Relaxed crystal structures

Cu4ZnP10 (R3m), relaxed in r2SCAN:
{"group": "R3m", "cell": {"a": 7.345, "c": 18.033}, "sites": [["Cu", "3a", 0, 0, 0], ["Cu", "9b", 0.1474, 0.8526, 0.2125], ["Zn", "3a", 0, 0, 0.3643], ["P", "3a", 0, 0, 0.8731], ["P", "9b", 0.1618, 0.8382, 0.8319], ["P", "9b", 0.1652, 0.8348, 0.7106], ["P", "9b", 0.1768, 0.8232, 0.3336]]}
